Relaxed surfaces of LaLuO3 (R-3)

Miller indices refer to the conventional cell with roughly a = 15.3 Å, c = 19.1 Å. A slab's termination, or an adsorbate's site, needn't be the most stable one. Unless it was free, the lattice is the bulk crystal's, which may come from another functional.

A (0001) slab (32 La, 32 Lu and 96 O atoms), relaxed in r2SCAN with the first 77 atoms held:
160
Lattice="15.2653 0 0 -7.6327 13.2201 0 0 0 27.1436" pbc="T T F"
O 7.991 0.245 11.067
O 5.708 3.344 11.054
O 9.516 3.272 11.054
O 3.849 6.177 11.067
O 7.674 6.605 11.054
O 11.058 6.798 11.067
O 11.057 0.13 11.167
O 2.216 3.579 11.167
O 9.624 9.511 11.167
O 0.118 6.653 11.371
O -1.93 9.792 11.371
O 1.813 9.996 11.371
Lu 5.997 1.221 11.805
Lu 11.209 4.583 11.805
Lu 5.692 7.416 11.805
La -2.04 7.481 11.836
La 2.173 7.713 11.836
La -0.134 11.246 11.836
La 0 4.407 12.012
La 7.633 4.407 12.012
La -3.816 11.017 12.012
La 3.816 11.017 12.012
La 13.092 1.1 12.188
La 2.04 1.332 12.188
Lu 9.573 1.397 12.218
Lu 4.056 4.231 12.218
Lu 9.269 7.592 12.218
La 7.766 10.788 12.188
O -0.118 2.161 12.652
O 5.82 12.038 12.652
O -5.702 12.242 12.652
O -2.216 5.234 12.857
O 4.208 8.683 12.857
O -1.991 12.523 12.857
O 4.208 2.015 12.957
O 7.591 2.208 12.97
O 11.416 2.636 12.957
O 5.75 5.542 12.97
O 9.557 5.47 12.97
O 7.274 8.569 12.957
O 1.692 7.712 14.174
O -1.8 7.899 14.174
O 0.108 10.829 14.174
O 9.808 0.669 14.378
O 3.308 4.392 14.378
O 0.238 4.675 14.397
O 9.782 8.159 14.378
O -3.703 10.677 14.397
O 3.466 11.089 14.397
O 13.222 0.994 14.706
O 1.882 1.272 14.706
O 7.794 10.954 14.706
Lu -1.675 5.73 14.987
Lu 3.508 8.905 14.987
Lu -1.833 11.806 14.987
La -0.184 2.445 15.096
La 5.607 11.838 15.096
La -5.423 12.157 15.096
Lu 3.816 2.203 15.189
Lu 11.449 2.203 15.189
Lu 0 8.813 15.189
Lu 7.633 8.813 15.189
La 7.816 1.961 15.281
La 5.423 5.47 15.281
La 9.658 5.789 15.281
Lu 1.833 5.821 15.39
Lu -3.508 8.722 15.39
Lu 1.675 11.897 15.39
O 5.751 3.134 15.671
O 9.676 3.413 15.671
O 7.472 6.673 15.671
O 4.324 0.015 15.999
O 13.09 3.737 15.999
O -3.466 6.538 15.98
O 3.703 6.95 15.98
O 5.484 9.468 15.999
O -0.238 12.952 15.98
O 0.023 2.083 7.93
O -5.841 12.159 7.93
O 5.818 12.199 7.93
O 11.62 1.96 8.131
O 3.52 2.177 8.131
O 7.758 9.084 8.131
O 7.736 2.171 8.369
O 5.644 5.435 8.369
O 9.517 5.615 8.369
O 2.272 5.144 8.464
O -4.314 8.681 8.464
O 2.042 12.616 8.464
Lu 0 0 8.629
La 5.558 3.04 8.68
La 9.854 3.294 8.68
La 7.486 6.887 8.68
Lu 3.346 0.124 8.805
Lu 13.485 2.835 8.805
Lu 6.067 10.261 8.805
La 0.322 6.337 8.924
La -2.306 9.773 8.924
La 1.984 10.33 8.924
Lu 7.7 0.113 9.014
Lu 1.695 3.068 8.975
Lu 3.88 6.495 9.014
Lu 11.318 6.612 9.014
Lu -5.823 10.218 8.975
Lu 4.128 13.154 8.975
O -1.841 7.44 9.191
O 2.11 7.906 9.191
O -0.269 11.095 9.191
O -0.261 4.238 9.638
O 4.093 10.875 9.638
O -3.832 11.327 9.638
O 5.498 0.666 9.693
O 11.94 4.429 9.693
O 5.46 8.126 9.693
O 1.753 0.913 9.909
O 13.598 1.062 9.909
O 7.547 11.246 9.909
O -0.119 6.803 16.232
O 1.801 9.716 16.232
O -1.682 9.922 16.232
O 11.42 1.76 17.331
O 3.447 2.45 17.331
O 8.031 9.01 17.331
O -0.002 1.996 17.368
O -5.903 12.224 17.368
O 5.905 12.221 17.368
O 2.025 5.131 17.495
O -4.202 8.902 17.495
O 2.177 12.408 17.495
O 7.817 2.254 17.831
O 5.676 5.324 17.831
O 9.405 5.643 17.831
La 5.573 2.967 18.095
La 9.91 3.343 18.095
La 7.415 6.911 18.095
Lu 3.515 0.162 18.201
Lu 13.367 2.963 18.201
Lu 6.015 10.095 18.201
Lu 1.526 3.054 18.313
La -3.688 6.596 18.326
La 3.764 6.728 18.326
Lu -5.751 10.371 18.313
Lu 4.225 13.015 18.313
La -0.076 13.116 18.326
La 0.098 6.379 18.571
La -2.157 9.946 18.571
La 2.06 10.115 18.571
O 5.495 0.787 18.838
O 11.836 4.366 18.838
O 5.566 8.068 18.838
La 0 0 18.931
O -0.228 4.158 19.035
O 4.146 10.944 19.035
O -3.918 11.339 19.035
O -1.832 7.691 19.063
O 1.889 7.788 19.063
O -0.056 10.962 19.063
O 13.212 1.097 19.338
O 1.977 1.23 19.338
O 7.709 10.894 19.338

A (02-21) slab (32 La, 32 Lu and 96 O atoms), relaxed in r2SCAN with the first 73 atoms held:
160
Lattice="15.2653 0 0 -7.6327 13.4498 0 0 0 27.3373" pbc="T T F"
O -0.118 13.319 11.297
O -0.042 0.185 11.357
O 13.383 3.041 11.367
O 4.208 6.759 11.447
O -1.692 10.324 11.38
O 11.84 0.109 11.535
O 7.274 6.815 11.588
O 1.8 10.263 11.557
O 5.484 9.985 11.736
La 7.449 2.272 11.83
Lu 3.508 8.844 11.936
Lu 5.997 12.211 11.908
La 2.04 12.609 11.928
Lu -5.692 12.659 11.877
La 2.173 5.476 12.029
Lu 3.816 2.28 12.088
Lu 11.449 2.28 12.088
Lu 0 9.004 12.088
Lu 7.633 9.004 12.088
La -2.173 12.533 12.147
La -2.04 5.4 12.248
Lu -3.508 9.165 12.241
La 0.184 2.287 12.347
Lu 5.692 5.35 12.3
Lu 9.269 5.798 12.269
O 9.782 8.024 12.441
O 11.058 4.45 12.642
O -1.8 7.746 12.62
O 7.991 11.194 12.588
O -4.208 11.25 12.73
O 9.515 1.519 12.81
O 7.674 4.374 12.82
O 1.692 7.685 12.797
O 0.118 4.69 12.879
O 5.59 1.427 13.073
O 3.849 4.247 13.229
O 2.175 1.011 13.272
O 3.703 9.142 14.108
O 5.641 12.576 14.065
O 7.472 8.759 14.269
O -0.108 9.303 14.326
O 1.93 12.291 14.264
O 11.957 2.328 14.421
O 5.75 5.836 14.452
O 9.557 5.813 14.52
O -3.466 9.007 14.497
O -1.813 12.224 14.456
O -0.238 2.218 14.683
O -2.216 5.629 14.706
Lu -1.675 7.804 14.935
La 7.499 11.193 14.937
Lu 11.209 4.422 14.977
La 9.658 8.101 14.977
Lu 1.833 8.215 14.982
La 9.842 1.122 15.145
La 0 4.559 15.211
La 7.633 4.559 15.211
La -3.816 11.284 15.211
La 3.816 11.284 15.211
La 5.423 7.996 15.277
Lu 13.433 0.904 15.44
La 5.607 1.018 15.445
Lu 4.056 4.696 15.445
Lu 1.675 1.315 15.487
La 0.134 11.376 15.485
O 2.216 3.49 15.716
O 0.238 6.9 15.739
O 3.466 0.111 15.925
O 5.708 3.306 15.902
O 9.516 3.282 15.97
O 3.308 6.79 16.001
O -5.82 10.344 15.966
O -7.524 13.265 16.096
O 11.185 4.476 7.955
O 9.58 7.938 8.008
O -1.91 8.01 7.983
O -0.078 4.258 8.158
O 1.981 1.175 8.285
O 4.172 4.376 8.318
O 5.799 7.775 8.332
O 13.339 1.2 8.386
O 7.521 4.633 8.393
O 5.466 1.104 8.554
La -3.802 6.764 8.635
O -0.144 11.132 8.58
O -3.28 11.391 8.646
La 2.014 3.5 8.7
La -0.213 6.605 8.713
Lu 5.948 3.25 8.863
La 13.052 3.462 8.921
Lu -3.985 13.397 8.938
La -0.125 13.385 8.885
La 0.013 0.1 8.966
Lu 9.483 3.766 9.012
La 3.999 6.598 9.029
La -5.297 10.013 8.963
La 7.835 6.871 9.087
Lu -1.801 9.827 9.194
La 5.642 9.855 9.284
Lu 11.729 0.235 9.422
Lu 1.614 10.234 9.441
O 2.319 12.398 9.426
O 7.921 2.202 9.522
O 3.422 9.02 9.59
O 5.728 12.161 9.642
O 1.889 5.837 9.683
O -5.824 12.195 9.746
O 10.922 2.244 9.909
O -1.955 5.741 9.88
O 0.172 8.663 9.919
O 7.811 9.335 9.932
O -3.729 8.849 10.079
O 9.662 5.52 10.158
O 3.76 0.339 11.02
O 5.457 3.529 10.956
O 2.061 3.134 11.064
O 7.792 0.384 16.164
O 5.693 10.273 16.23
O 1.959 10.002 16.322
O 3.94 13.417 16.269
O 11.504 4.791 17.141
O -2.094 8.155 17.05
O 9.598 7.697 17.347
O 13.6 1.439 17.599
O -0.115 4.324 17.576
O 7.52 4.777 17.592
O 5.724 7.568 17.642
O -3.414 11.34 17.63
O 1.76 1.422 17.813
O 4.255 4.636 17.846
O -0.379 11.475 17.806
O 5.303 1.133 18.002
Lu 6.034 3.252 18.022
Lu -4.188 13.354 18.036
Lu 3.673 6.93 18.103
Lu 15.239 0.017 18.18
Lu 7.829 0.134 18.244
Lu 9.531 3.688 18.158
La 2.032 3.77 18.191
La -0.195 6.823 18.247
Lu 11.72 0.243 18.357
Lu -3.842 6.789 18.384
Lu -1.962 9.794 18.366
La -5.506 10.031 18.42
Lu 1.619 10.321 18.421
La 12.979 3.675 18.468
La 5.641 9.954 18.59
O 2.133 12.564 18.57
O 7.894 2.249 18.655
La 7.928 6.864 18.676
O 3.405 9.052 18.732
O 11.076 2.248 18.759
O -5.949 12.316 18.819
O 5.776 12.355 18.806
O 1.93 5.986 18.863
O 0.016 9.048 18.987
O 9.797 5.584 19.24
O -2.066 5.869 19.19
O -3.675 8.849 19.247
O 7.677 9.157 19.206

A (01-12) slab (32 La, 32 Lu and 96 O atoms), relaxed in r2SCAN with the first 63 atoms held:
160
Lattice="10.8649 0 0 0 15.2653 0 0 0 29.7175" pbc="T T F"
O 1.199 1.883 11.888
Lu 5.151 0 12.001
La 10.583 0 12.001
Lu 5.151 7.633 12.001
La 10.583 7.633 12.001
O 9.102 13.382 12.115
O 9.16 1.925 12.157
Lu 5.106 4.125 12.218
O 9.418 5.416 12.203
O 3.663 5.941 12.181
O 3.815 9.433 12.29
Lu 10.605 11.689 12.272
O 4.146 13.116 12.276
Lu 7.77 5.958 13.641
O 6.605 15.104 13.645
O 3.647 0.359 13.669
O 6.199 11.336 13.733
Lu 2.423 13.629 13.697
La 7.55 2.026 13.845
O 3.682 3.425 13.817
O 0.602 3.784 13.803
O 1.165 7.515 13.834
O 8.971 7.87 13.78
Lu 2.039 1.941 13.929
Lu 7.46 9.465 13.915
La 2.109 9.672 13.942
O 9.212 10.941 13.93
O 6.533 4.167 13.974
O 6.192 7.524 14.004
La 7.809 13.056 14.031
La 2.297 5.459 14.078
O 0.941 15.224 14.064
O 1.106 11.84 14.166
O 9.249 2.043 15.551
O 8.794 5.457 15.627
La 4.997 15.132 15.59
La 10.37 7.449 15.651
O 3.712 9.563 15.67
O 3.365 13.274 15.672
O 9.475 13.383 15.714
O 3.877 5.82 15.789
O 6.283 1.813 15.945
La 5.08 3.816 15.867
Lu 10.513 3.816 15.867
La 5.08 11.449 15.867
Lu 10.513 11.449 15.867
O 0.685 9.515 16.02
La 10.655 0.184 16.083
O 1.366 2.175 16.107
La 5.163 7.766 16.144
O 6.796 9.624 16.062
O 6.448 13.335 16.064
O 0.911 5.59 16.183
O 9.054 11.058 17.568
O 3.968 0.108 17.73
La 7.863 2.173 17.656
O 9.219 7.674 17.67
La 2.352 9.842 17.703
O 3.627 3.466 17.76
Lu 8.122 5.692 17.805
O 0.949 11.957 17.804
La 8.051 13.226 17.791
Lu 2.7 13.433 17.819
O 3.863 1.966 7.948
La 4.941 7.452 7.914
O 9.45 9.748 7.923
La 10.382 14.996 7.94
O 3.462 5.669 8.07
O 9.954 5.737 8.086
O 8.964 13.12 8.117
O 4.265 13.453 8.09
La 5.119 3.855 8.163
O 6.147 9.396 8.162
La 5.286 11.502 8.242
O 0.564 1.848 8.319
O 6.422 5.878 8.33
La 10.779 7.931 8.284
La 5.247 0.25 8.42
Lu 10.564 11.471 8.495
O 6.718 2.148 8.57
Lu 10.678 3.849 8.591
O 0.901 13.394 8.573
O 1.305 9.988 8.701
La 7.906 9.707 9.746
La 2.45 2.128 9.838
O 9.336 0.071 9.901
O 9.148 3.482 9.92
La 8.145 5.669 9.907
O 4.099 7.739 9.998
O 3.825 11.095 9.969
La 2.75 13.246 10.034
Lu 2.81 5.8 10.122
O 9.194 7.769 10.065
O 6.581 11.823 10.144
Lu 8.196 13.347 10.126
O 1.09 4.29 10.201
O 1.313 7.417 10.191
O 3.73 0.166 10.289
Lu 7.801 1.659 10.34
O 4.081 3.885 10.257
O 9.577 11.403 10.333
O 6.632 14.935 10.343
Lu 2.475 9.334 10.385
O 6.495 5.836 11.681
O 6.132 2.133 11.796
Lu 10.536 3.572 11.846
O 6.64 9.316 11.799
O 0.879 9.842 11.849
Lu 5.186 11.128 11.796
O 1.161 13.336 11.81
La 2.59 5.641 17.843
O 9.618 3.86 17.92
O 6.483 4.218 17.943
O 9.033 0.126 17.977
O 6.542 7.28 18.026
O 3.597 7.778 18.049
Lu 7.744 9.255 18.02
O 3.986 11.558 18.007
O 1.194 15.027 17.963
Lu 2.357 1.655 18.079
O 6.386 1.655 19.413
O 6.275 13.515 19.392
Lu 5.002 3.529 19.498
O 0.943 5.866 19.535
O 0.939 9.429 19.498
O 6.023 9.746 19.527
Lu 10.405 11.238 19.459
O 0.793 2.17 19.641
Lu 4.9 0 19.744
Lu 5.008 7.5 19.766
O 4.006 5.478 19.941
O 8.878 5.71 19.891
La 10.252 7.653 19.935
O 9.211 13.02 19.917
O 3.466 13.542 19.941
O 3.629 1.828 20.033
Lu 10.474 4.024 19.972
O 8.9 9.642 20.021
Lu 4.949 11.728 19.97
La 10.459 15.171 19.953
O 3.423 7.993 21.098
O 8.853 3.26 21.182
Lu 2.187 6.125 21.234
Lu 7.426 13.68 21.182
Lu 7.238 1.721 21.344
O 6.635 7.347 21.315
O 0.714 11.502 21.333
O 8.7 0.176 21.364
Lu 1.955 9.497 21.354
O 3.504 11.054 21.382
O 6.024 3.616 21.471
La 7.17 9.636 21.507
La 2.047 2.079 21.624
O 6.53 11.78 21.636
O 5.944 15.23 21.649
O 1.271 4.198 21.702
La 7.546 5.192 21.662
O 1.316 15.149 21.657
O 0.782 7.695 21.825
La 2.265 12.993 21.815

A (11-20) slab (32 La, 32 Lu and 96 O atoms), relaxed in r2SCAN with the first 74 atoms held:
160
Lattice="10.8649 0 0 0.2819 15.462 0 0 0 31.5017" pbc="T T F"
Lu 10.984 8.001 12.114
Lu 5.477 0.217 12.183
O 4.05 1.973 12.225
O 4.104 5.916 12.265
O 9.618 9.896 12.265
O 9.775 13.534 12.382
O 1.166 0.201 13.474
La 8.286 2.076 13.517
O 1.789 3.626 13.515
O 6.578 8.006 13.541
La 2.915 9.761 13.481
O 9.672 4.181 13.647
Lu 2.461 5.804 13.749
La 7.973 5.887 13.665
O 7.359 11.401 13.699
La 2.673 13.521 13.651
O 9.583 7.576 13.766
O 1.622 7.844 13.807
O 1.249 11.444 13.808
O 4.276 11.793 13.76
O 6.706 3.788 13.878
Lu 8.024 13.549 13.858
O 4.379 15.173 13.89
O 6.92 0.179 13.999
Lu 2.813 1.639 14.015
Lu 8.301 9.426 14.054
O 4.069 6.063 15.332
La 0.213 3.649 15.506
O 4.119 9.374 15.529
O 9.535 13.684 15.453
O 9.418 1.833 15.573
O 4.391 2.002 15.582
O 9.783 9.794 15.649
La 5.727 11.32 15.557
La 0 0 15.69
Lu 5.432 0 15.69
O 1.364 5.668 15.732
La 0.141 7.731 15.69
Lu 5.573 7.731 15.69
La 5.42 4.142 15.824
O 6.756 13.46 15.799
O 1.729 13.629 15.808
O 1.612 1.778 15.928
O 7.028 6.088 15.851
La 10.934 11.813 15.874
O 7.077 9.399 16.049
Lu 2.846 6.036 17.326
Lu 8.333 13.823 17.365
O 4.227 15.283 17.382
O 6.768 0.289 17.49
Lu 3.123 1.913 17.523
O 4.441 11.674 17.503
O 6.871 3.669 17.62
O 9.898 4.018 17.572
O 9.525 7.618 17.573
O 1.564 7.886 17.615
Lu 8.685 9.658 17.631
La 8.474 1.941 17.73
O 3.787 4.061 17.682
La 3.174 9.575 17.716
O 1.475 11.281 17.733
O 4.569 7.456 17.839
La 8.231 5.701 17.9
O 9.358 11.836 17.866
La 2.861 13.386 17.864
O 9.981 15.261 17.907
O 1.371 1.928 18.999
O 1.529 5.566 19.115
O 7.042 9.547 19.115
O 7.097 13.489 19.156
Lu 5.67 15.245 19.198
Lu 0.163 7.461 19.267
O 4.384 1.732 19.393
O 10.122 9.533 19.474
O 9.769 9.749 7.85
O 9.308 5.984 7.997
La 10.95 7.726 7.972
La 0.54 11.318 8.044
O 1.553 13.515 8.083
O 9.776 2.006 8.171
O 1.39 5.861 8.175
La 11.125 15.45 8.158
La 10.693 4.174 8.329
O 1.746 9.511 8.352
O 4.26 3.792 9.843
O 1.305 0.218 9.922
Lu 8.387 6.242 9.904
La 8.576 9.727 9.922
O 10.182 11.806 9.922
Lu 2.858 13.672 9.86
O 9.654 15.307 9.87
O 3.927 7.637 9.952
Lu 3.121 9.6 10.02
O 1.343 3.464 10.114
La 2.799 5.661 10.058
O 7.119 7.978 10.076
O 7.168 11.524 10.073
O 3.684 11.723 10.074
La 3.085 1.852 10.154
Lu 8.779 1.989 10.154
O 10.001 7.614 10.206
O 9.347 4.143 10.314
La 8.414 13.373 10.389
O 4.386 15.043 10.524
O 6.97 1.767 11.333
O 1.48 9.687 11.427
O 6.993 5.702 11.519
Lu 5.527 7.562 11.515
O 1.585 13.343 11.521
La 5.539 11.666 11.695
Lu 0.311 15.173 11.678
O 10.015 1.772 11.85
La 5.511 3.921 11.768
O 4.548 9.526 11.801
Lu 0.19 3.926 11.92
O 1.039 5.93 11.88
Lu 11.047 11.516 11.931
O 6.807 13.772 11.971
Lu 0.137 3.735 19.505
La 5.382 3.84 19.518
La 5.689 11.648 19.501
O 1.137 13.624 19.51
O 6.606 5.99 19.634
Lu 0.28 11.58 19.584
Lu 5.618 7.961 19.667
Lu 10.852 0.209 19.844
O 4.246 9.684 19.816
O 9.471 2.21 19.895
O 4.247 13.646 19.859
O 9.551 5.924 20.132
O 1.454 7.978 20.995
O 2.071 11.365 21.038
O 6.452 0.254 21.06
La 8.52 9.831 21.097
O 9.684 11.78 21.173
O 1.584 0.029 21.346
La 2.687 2.009 21.308
O 7.134 3.655 21.327
La 2.342 5.758 21.295
Lu 2.648 13.531 21.282
O 9.632 15.343 21.344
O 1.145 3.81 21.404
Lu 7.749 5.767 21.376
O 4.262 7.368 21.354
La 8.258 13.542 21.427
Lu 8.093 1.595 21.545
O 4.103 4.151 21.475
Lu 2.972 9.449 21.479
O 7.116 7.945 21.603
O 6.771 11.409 21.617
O 4.203 13.65 22.812
Lu 5.534 7.721 22.905
Lu 5.538 0.028 22.986
O 4.188 1.667 23.08
O 4.446 9.633 23.138
La 5.653 3.505 23.211
O 6.409 5.803 23.25
O 7 1.609 23.394
La 5.464 11.963 23.417
O 6.952 13.679 23.432
